Relaxed structures from a DFT study of the Al vacancy at the 1/2⟨110⟩ 60° dislocation in Al (Fm-3m)

They can include metastable forms and reference structures, such as a clean host or a free molecule. Learned potentials proposed many of the starting structures, and made any amorphous part.

The defect in the dipole's cell (Al629), relaxed in PBEsol with the first 423 atoms held:
629
Lattice="43.3893 0 -0.7098 1.2841 27.7781 0.7352 0 0 8.5178" pbc="T T T"
Al 20.826 1.059 -0.305
Al 42.283 10.453 -0.291
Al 39.009 12.646 -0.262
Al 27.617 3.15 -0.191
Al 22.583 3.271 -0.233
Al 24.313 5.518 -0.17
Al 40.767 8.048 -0.192
Al 37.442 10.248 -0.186
Al 36.067 0.99 -0.058
Al 32.639 3.179 -0.118
Al 37.671 3.33 -0.068
Al 29.294 5.449 -0.14
Al 34.268 5.519 -0.109
Al 39.254 5.678 -0.104
Al 26.018 7.792 -0.125
Al 30.944 7.769 -0.119
Al 21.109 7.94 -0.125
Al 35.867 7.873 -0.133
Al 41.154 1.187 -0.003
Al 42.734 3.523 -0.03
Al 2.209 8.272 0.344
Al 3.698 10.674 0.251
Al 0.896 5.864 0.652
Al 2.873 1.386 0.794
Al 4.491 3.717 0.83
Al 44.328 24.488 0.819
Al 40.845 26.63 0.753
Al 41.233 19.77 0.943
Al 42.745 22.14 0.854
Al 8.019 1.49 0.991
Al 42.991 15.171 1.014
Al 18.273 1.177 1.109
Al 13.153 1.408 1.09
Al 9.747 3.768 1.118
Al 6.125 5.994 1.135
Al 41.42 12.756 1.096
Al 25.104 3.194 1.203
Al 20.053 3.373 1.179
Al 14.944 3.61 1.175
Al 21.814 5.596 1.242
Al 43.195 8.152 1.166
Al 39.868 10.345 1.187
Al 30.129 3.143 1.265
Al 35.153 3.246 1.332
Al 26.805 5.466 1.262
Al 31.78 5.468 1.298
Al 36.758 5.592 1.316
Al 16.768 5.804 1.251
Al 41.759 5.77 1.322
Al 11.492 6.012 1.274
Al 28.48 7.762 1.299
Al 33.406 7.808 1.298
Al 23.559 7.853 1.292
Al 18.676 8.045 1.302
Al 38.322 7.954 1.264
Al 13.914 8.303 1.338
Al 38.609 1.086 1.392
Al 40.196 3.424 1.367
Al 9.278 8.399 1.398
Al 20.391 10.314 1.353
Al 15.6 10.571 1.396
Al 17.28 12.84 1.433
Al 10.841 10.766 1.463
Al 12.485 13.056 1.479
Al 14.131 15.335 1.505
Al 9.285 15.421 1.545
Al 15.8 17.611 1.541
Al 2.543 26.828 1.519
Al 4.59 8.361 1.597
Al 6.091 10.733 1.584
Al 7.673 13.087 1.55
Al 4.438 15.35 1.617
Al 1.169 17.57 1.647
Al 6.042 17.709 1.586
Al 10.927 17.733 1.557
Al 2.744 19.945 1.594
Al 17.502 19.881 1.586
Al 12.593 20.028 1.586
Al 7.667 20.05 1.58
Al 4.342 22.299 1.57
Al 14.298 22.302 1.631
Al 9.317 22.37 1.6
Al 5.97 24.639 1.578
Al 7.621 26.969 1.622
Al 2.851 12.971 1.67
Al 16.026 24.549 1.694
Al 10.992 24.67 1.651
Al 12.698 26.944 1.728
Al 1.298 10.569 1.763
Al 17.784 26.762 1.766
Al 1.9 3.621 2.147
Al 38.295 26.529 2.14
Al 0.314 1.288 2.159
Al 3.465 5.945 2.217
Al 41.802 24.394 2.223
Al 43.389 26.731 2.198
Al 5.437 1.463 2.298
Al 43.678 19.864 2.326
Al 7.12 3.751 2.441
Al 43.83 12.869 2.449
Al 42.132 17.473 2.403
Al 20.826 1.059 2.534
Al 15.714 1.298 2.523
Al 10.59 1.477 2.476
Al 42.283 10.453 2.548
Al 40.58 15.061 2.495
Al 27.617 3.15 2.649
Al 22.583 3.271 2.606
Al 17.508 3.488 2.596
Al 12.357 3.721 2.583
Al 40.767 8.048 2.648
Al 39.009 12.646 2.577
Al 32.639 3.179 2.722
Al 29.294 5.449 2.7
Al 24.312 5.518 2.669
Al 34.268 5.519 2.73
Al 19.304 5.694 2.663
Al 39.254 5.678 2.736
Al 14.176 5.92 2.684
Al 8.78 6.023 2.666
Al 26.018 7.792 2.714
Al 30.943 7.769 2.72
Al 21.109 7.94 2.714
Al 35.867 7.873 2.706
Al 16.274 8.166 2.736
Al 37.442 10.248 2.653
Al 36.067 0.99 2.781
Al 41.154 1.187 2.837
Al 37.671 3.33 2.771
Al 42.734 3.523 2.809
Al 11.592 8.408 2.785
Al 17.988 10.436 2.791
Al 13.221 10.698 2.846
Al 19.672 12.708 2.832
Al 6.946 8.365 2.88
Al 8.466 10.761 2.934
Al 14.886 12.964 2.875
Al 10.078 13.096 2.929
Al 16.541 15.235 2.907
Al 11.711 15.399 2.942
Al 5.264 13.044 3.023
Al 6.861 15.402 2.995
Al 3.602 17.651 3.031
Al 8.484 17.739 2.988
Al 13.367 17.689 2.969
Al 5.204 20.01 3.003
Al 15.051 19.967 3.008
Al 10.131 20.057 3.002
Al 1.852 22.226 2.984
Al 6.83 22.35 3.002
Al 11.806 22.353 3.037
Al 3.457 24.572 2.968
Al 8.481 24.676 3.034
Al 5.082 26.911 2.983
Al 3.698 10.674 3.091
Al 2.017 15.271 3.087
Al 16.796 22.224 3.058
Al 18.557 24.448 3.121
Al 13.506 24.626 3.097
Al 10.161 26.978 3.105
Al 2.209 8.272 3.184
Al 20.337 26.644 3.191
Al 15.237 26.868 3.173
Al 0.896 5.864 3.491
Al 2.873 1.386 3.633
Al 40.845 26.63 3.592
Al 4.491 3.717 3.669
Al 42.745 22.14 3.694
Al 44.328 24.488 3.658
Al 8.019 1.49 3.83
Al 41.233 19.77 3.782
Al 18.273 1.177 3.948
Al 13.153 1.408 3.929
Al 41.42 12.756 3.935
Al 42.991 15.171 3.853
Al 25.104 3.194 4.042
Al 20.053 3.373 4.018
Al 14.944 3.61 4.014
Al 9.747 3.768 3.958
Al 6.125 5.994 3.974
Al 43.195 8.152 4.005
Al 39.868 10.345 4.027
Al 30.129 3.143 4.105
Al 26.805 5.466 4.102
Al 31.78 5.468 4.137
Al 21.814 5.596 4.082
Al 16.768 5.804 4.09
Al 11.492 6.012 4.114
Al 28.48 7.762 4.138
Al 33.406 7.808 4.137
Al 23.559 7.853 4.131
Al 18.676 8.045 4.142
Al 38.322 7.954 4.104
Al 38.609 1.086 4.231
Al 35.153 3.246 4.171
Al 40.196 3.424 4.206
Al 36.758 5.592 4.155
Al 41.759 5.77 4.161
Al 13.914 8.303 4.177
Al 9.278 8.399 4.238
Al 20.391 10.314 4.192
Al 15.6 10.571 4.235
Al 10.841 10.766 4.302
Al 17.28 12.84 4.272
Al 12.485 13.056 4.318
Al 14.131 15.335 4.344
Al 4.59 8.361 4.436
Al 6.091 10.733 4.423
Al 7.673 13.087 4.389
Al 9.285 15.421 4.384
Al 15.8 17.611 4.38
Al 6.042 17.709 4.425
Al 10.927 17.733 4.397
Al 2.744 19.945 4.433
Al 17.502 19.881 4.426
Al 12.593 20.028 4.425
Al 7.667 20.05 4.419
Al 4.342 22.299 4.409
Al 9.317 22.37 4.44
Al 5.97 24.639 4.417
Al 2.543 26.828 4.358
Al 2.851 12.971 4.509
Al 4.438 15.35 4.456
Al 1.169 17.57 4.487
Al 14.298 22.302 4.47
Al 16.026 24.549 4.533
Al 10.992 24.67 4.49
Al 7.621 26.969 4.461
Al 1.298 10.569 4.602
Al 17.784 26.762 4.605
Al 12.698 26.944 4.567
Al 0.314 1.288 4.998
Al 1.9 3.621 4.986
Al 38.295 26.529 4.98
Al 43.389 26.731 5.037
Al 5.437 1.463 5.137
Al 3.465 5.945 5.056
Al 41.802 24.394 5.062
Al 42.132 17.473 5.243
Al 43.678 19.864 5.165
Al 10.59 1.477 5.316
Al 7.12 3.751 5.281
Al 43.83 12.869 5.289
Al 40.58 15.061 5.334
Al 20.826 1.059 5.374
Al 15.714 1.298 5.362
Al 22.583 3.271 5.445
Al 17.508 3.488 5.436
Al 12.357 3.721 5.422
Al 42.283 10.453 5.387
Al 39.009 12.646 5.417
Al 27.617 3.15 5.488
Al 29.294 5.449 5.539
Al 24.312 5.518 5.508
Al 19.304 5.694 5.502
Al 14.176 5.92 5.523
Al 8.78 6.023 5.506
Al 35.867 7.873 5.545
Al 40.767 8.048 5.487
Al 37.442 10.248 5.493
Al 36.067 0.99 5.62
Al 32.639 3.179 5.561
Al 37.671 3.33 5.61
Al 42.734 3.523 5.648
Al 34.268 5.519 5.57
Al 39.254 5.678 5.575
Al 26.018 7.792 5.553
Al 30.944 7.769 5.56
Al 21.109 7.94 5.553
Al 16.274 8.166 5.576
Al 11.592 8.408 5.624
Al 17.988 10.436 5.63
Al 41.154 1.187 5.676
Al 6.946 8.365 5.72
Al 13.221 10.698 5.685
Al 19.672 12.708 5.671
Al 14.886 12.964 5.714
Al 16.541 15.235 5.746
Al 8.466 10.761 5.773
Al 10.078 13.096 5.768
Al 6.861 15.402 5.835
Al 11.711 15.399 5.781
Al 8.484 17.739 5.827
Al 13.367 17.689 5.809
Al 5.204 20.01 5.842
Al 15.051 19.967 5.847
Al 10.131 20.057 5.841
Al 1.852 22.226 5.823
Al 6.83 22.35 5.841
Al 3.457 24.572 5.807
Al 5.082 26.911 5.823
Al 3.698 10.674 5.93
Al 5.264 13.044 5.863
Al 2.017 15.271 5.926
Al 3.602 17.651 5.871
Al 16.796 22.224 5.897
Al 11.806 22.353 5.877
Al 13.506 24.626 5.936
Al 8.481 24.676 5.873
Al 10.161 26.978 5.945
Al 2.209 8.272 6.023
Al 18.557 24.448 5.96
Al 20.337 26.644 6.031
Al 15.237 26.868 6.012
Al 0.896 5.864 6.33
Al 40.845 26.63 6.432
Al 2.873 1.386 6.472
Al 4.491 3.717 6.508
Al 42.745 22.14 6.533
Al 44.328 24.488 6.497
Al 41.233 19.77 6.622
Al 8.019 1.49 6.669
Al 42.991 15.171 6.692
Al 18.273 1.177 6.787
Al 13.153 1.408 6.769
Al 9.747 3.768 6.797
Al 6.125 5.994 6.814
Al 43.195 8.152 6.845
Al 41.42 12.756 6.775
Al 30.129 3.143 6.944
Al 25.104 3.194 6.882
Al 20.053 3.373 6.858
Al 14.944 3.61 6.853
Al 26.805 5.466 6.941
Al 21.814 5.596 6.921
Al 16.768 5.804 6.929
Al 38.322 7.954 6.943
Al 39.868 10.345 6.866
Al 35.153 3.246 7.01
Al 40.196 3.424 7.046
Al 31.78 5.468 6.976
Al 36.758 5.592 6.995
Al 41.759 5.77 7
Al 11.493 6.012 6.953
Al 28.48 7.762 6.977
Al 33.406 7.808 6.976
Al 23.559 7.853 6.971
Al 18.676 8.045 6.981
Al 13.914 8.303 7.016
Al 20.391 10.314 7.032
Al 38.609 1.086 7.071
Al 9.278 8.399 7.077
Al 15.6 10.571 7.074
Al 10.841 10.766 7.142
Al 17.28 12.84 7.112
Al 7.673 13.087 7.228
Al 12.485 13.056 7.157
Al 14.131 15.335 7.183
Al 9.285 15.421 7.223
Al 15.8 17.611 7.219
Al 10.927 17.733 7.236
Al 4.342 22.299 7.248
Al 2.543 26.828 7.197
Al 4.59 8.361 7.275
Al 6.091 10.733 7.262
Al 2.851 12.971 7.348
Al 4.438 15.35 7.295
Al 1.169 17.57 7.326
Al 6.042 17.709 7.265
Al 2.744 19.945 7.273
Al 17.502 19.881 7.265
Al 12.593 20.028 7.264
Al 7.667 20.05 7.258
Al 14.298 22.302 7.31
Al 9.317 22.37 7.279
Al 5.97 24.639 7.256
Al 10.992 24.67 7.33
Al 7.621 26.969 7.301
Al 1.298 10.569 7.442
Al 16.026 24.549 7.372
Al 17.784 26.762 7.445
Al 12.698 26.944 7.406
Al 0.314 1.288 7.838
Al 1.9 3.621 7.826
Al 38.295 26.529 7.819
Al 3.465 5.945 7.895
Al 41.802 24.394 7.901
Al 43.389 26.731 7.876
Al 5.437 1.463 7.977
Al 43.678 19.864 8.005
Al 7.12 3.751 8.12
Al 43.83 12.869 8.128
Al 42.132 17.473 8.082
Al 15.714 1.298 8.202
Al 10.59 1.477 8.155
Al 40.58 15.061 8.174
Al 17.508 3.488 8.275
Al 12.357 3.721 8.262
Al 19.304 5.694 8.341
Al 8.78 6.023 8.345
Al 14.176 5.92 8.362
Al 16.274 8.166 8.415
Al 11.592 8.408 8.464
Al 17.988 10.436 8.47
Al 13.221 10.698 8.524
Al 19.672 12.708 8.511
Al 6.946 8.365 8.559
Al 8.466 10.761 8.613
Al 14.886 12.964 8.553
Al 10.078 13.096 8.607
Al 16.541 15.235 8.586
Al 11.711 15.399 8.621
Al 13.367 17.689 8.648
Al 3.457 24.572 8.647
Al 5.264 13.044 8.702
Al 6.861 15.402 8.674
Al 3.602 17.651 8.71
Al 8.484 17.739 8.667
Al 5.204 20.01 8.681
Al 15.051 19.967 8.687
Al 10.131 20.057 8.68
Al 1.852 22.226 8.663
Al 16.796 22.224 8.737
Al 6.83 22.35 8.681
Al 11.806 22.353 8.716
Al 8.481 24.676 8.713
Al 5.082 26.911 8.662
Al 2.017 15.271 8.766
Al 18.557 24.448 8.8
Al 13.506 24.626 8.776
Al 10.161 26.978 8.784
Al 20.337 26.644 8.87
Al 15.237 26.868 8.852
Al 25.915 0.873 -0.263
Al 30.982 0.839 -0.161
Al 34.178 12.466 -0.158
Al 27.682 10.086 -0.098
Al 32.57 10.107 -0.126
Al 22.811 10.215 -0.079
Al 29.327 12.391 -0.086
Al 30.947 14.727 -0.09
Al 24.483 12.497 -0.044
Al 26.141 14.783 -0.019
Al 24.773 19.545 0.127
Al 27.024 21.823 0.209
Al 32.426 21.804 0.302
Al 23.653 24.223 0.29
Al 28.834 24.021 0.352
Al 25.451 26.42 0.373
Al 30.574 26.311 0.464
Al 34.097 24.08 0.645
Al 35.722 26.424 0.668
Al 37.712 21.954 0.814
Al 39.263 24.295 0.783
Al 39.716 17.367 1.041
Al 23.373 0.955 1.127
Al 38.173 14.951 1.139
Al 36.388 19.549 1.103
Al 28.447 0.837 1.195
Al 36.596 12.547 1.213
Al 34.911 17.146 1.201
Al 33.518 0.9 1.316
Al 25.242 10.134 1.331
Al 30.128 10.078 1.311
Al 35.009 10.168 1.268
Al 31.753 12.415 1.302
Al 33.356 14.773 1.271
Al 30.137 17.096 1.338
Al 26.901 12.424 1.356
Al 22.072 12.594 1.394
Al 28.541 14.723 1.368
Al 23.738 14.874 1.425
Al 31.551 19.464 1.358
Al 18.945 15.117 1.47
Al 25.418 17.147 1.458
Al 20.64 17.394 1.514
Al 27.162 19.414 1.475
Al 22.379 19.665 1.566
Al 29.728 21.73 1.645
Al 24.387 21.915 1.626
Al 19.301 22.123 1.64
Al 26.229 24.109 1.723
Al 21.095 24.335 1.705
Al 31.437 24.03 1.831
Al 28.014 26.333 1.831
Al 22.89 26.529 1.78
Al 33.149 26.333 2.003
Al 35.143 21.866 2.114
Al 36.703 24.196 2.157
Al 40.241 22.048 2.272
Al 38.798 19.668 2.421
Al 37.309 17.254 2.533
Al 25.916 0.87 2.577
Al 35.763 14.851 2.626
Al 30.982 0.84 2.677
Al 27.683 10.088 2.742
Al 32.571 10.109 2.713
Al 34.175 12.469 2.68
Al 30.943 14.732 2.735
Al 32.517 17.084 2.699
Al 33.972 19.458 2.662
Al 22.81 10.213 2.761
Al 29.328 12.395 2.751
Al 24.482 12.492 2.795
Al 26.134 14.771 2.821
Al 27.788 17.049 2.837
Al 21.342 14.994 2.869
Al 23.039 17.273 2.909
Al 18.227 17.51 2.949
Al 29.374 19.371 2.922
Al 24.778 19.542 2.948
Al 19.956 19.777 3.002
Al 27.034 21.796 3.035
Al 32.46 21.823 3.14
Al 21.825 22.017 3.054
Al 23.649 24.221 3.131
Al 28.833 24.018 3.193
Al 25.452 26.418 3.214
Al 30.572 26.31 3.303
Al 34.11 24.09 3.482
Al 35.73 26.428 3.508
Al 39.263 24.294 3.622
Al 37.71 21.955 3.655
Al 39.715 17.369 3.88
Al 36.376 19.555 3.938
Al 28.447 0.833 4.035
Al 23.374 0.956 3.967
Al 38.172 14.952 3.978
Al 34.908 17.152 4.038
Al 35.01 10.167 4.107
Al 31.752 12.417 4.139
Al 36.595 12.549 4.051
Al 33.35 14.775 4.109
Al 33.522 0.903 4.156
Al 25.242 10.134 4.171
Al 30.127 10.078 4.151
Al 26.899 12.42 4.196
Al 22.073 12.594 4.233
Al 28.539 14.712 4.208
Al 30.164 17.021 4.2
Al 31.696 19.443 4.245
Al 23.734 14.872 4.267
Al 18.946 15.117 4.309
Al 25.413 17.144 4.302
Al 20.642 17.395 4.353
Al 27.071 19.41 4.366
Al 22.391 19.665 4.411
Al 29.804 21.772 4.494
Al 24.386 21.904 4.465
Al 19.301 22.123 4.479
Al 21.095 24.334 4.546
Al 26.232 24.101 4.558
Al 22.891 26.529 4.619
Al 31.472 24.051 4.677
Al 28.019 26.32 4.678
Al 33.158 26.341 4.843
Al 35.137 21.87 4.955
Al 36.698 24.197 4.998
Al 40.239 22.047 5.111
Al 38.794 19.669 5.257
Al 25.915 0.872 5.414
Al 37.308 17.255 5.372
Al 30.983 0.838 5.518
Al 34.175 12.469 5.52
Al 35.762 14.85 5.464
Al 34.01 19.452 5.545
Al 27.683 10.086 5.583
Al 32.57 10.108 5.552
Al 22.81 10.213 5.599
Al 29.327 12.392 5.593
Al 24.481 12.493 5.636
Al 30.946 14.721 5.591
Al 32.527 17.075 5.556
Al 26.133 14.772 5.66
Al 21.344 14.994 5.71
Al 27.789 17.049 5.683
Al 29.388 19.357 5.708
Al 23.041 17.276 5.752
Al 18.226 17.51 5.788
Al 24.794 19.551 5.841
Al 19.955 19.777 5.838
Al 27.024 21.798 5.873
Al 21.826 22.019 5.896
Al 32.446 21.805 5.987
Al 28.853 23.983 6.049
Al 23.65 24.221 5.967
Al 30.574 26.305 6.146
Al 25.452 26.418 6.051
Al 34.091 24.083 6.325
Al 35.723 26.426 6.349
Al 37.707 21.956 6.492
Al 39.262 24.294 6.461
Al 39.715 17.367 6.719
Al 23.373 0.956 6.806
Al 38.173 14.952 6.817
Al 36.395 19.55 6.789
Al 28.447 0.836 6.874
Al 35.01 10.168 6.947
Al 36.596 12.547 6.89
Al 34.915 17.144 6.885
Al 33.517 0.897 6.994
Al 25.243 10.133 7.01
Al 30.127 10.077 6.989
Al 26.901 12.422 7.037
Al 31.753 12.412 6.982
Al 28.541 14.715 7.048
Al 33.356 14.77 6.953
Al 22.073 12.595 7.072
Al 23.74 14.877 7.107
Al 18.945 15.117 7.148
Al 30.148 17.056 7.056
Al 25.426 17.155 7.142
Al 31.612 19.45 7.117
Al 20.639 17.394 7.191
Al 22.38 19.666 7.248
Al 27.215 19.445 7.264
Al 24.393 21.92 7.308
Al 19.3 22.124 7.318
Al 29.664 21.589 7.379
Al 26.235 24.109 7.394
Al 21.095 24.336 7.384
Al 31.405 23.999 7.51
Al 28.017 26.33 7.508
Al 22.891 26.529 7.458
Al 33.139 26.324 7.682
Al 35.138 21.869 7.791
Al 36.702 24.197 7.836
Al 40.24 22.048 7.95
Al 38.802 19.667 8.099
Al 37.314 17.251 8.213
Al 35.763 14.849 8.306
Al 32.512 17.091 8.39
Al 33.994 19.458 8.369
Al 21.342 14.992 8.547
Al 27.807 17.081 8.516
Al 23.034 17.268 8.588
Al 18.227 17.51 8.627
Al 19.953 19.777 8.678
Al 21.824 22.02 8.733
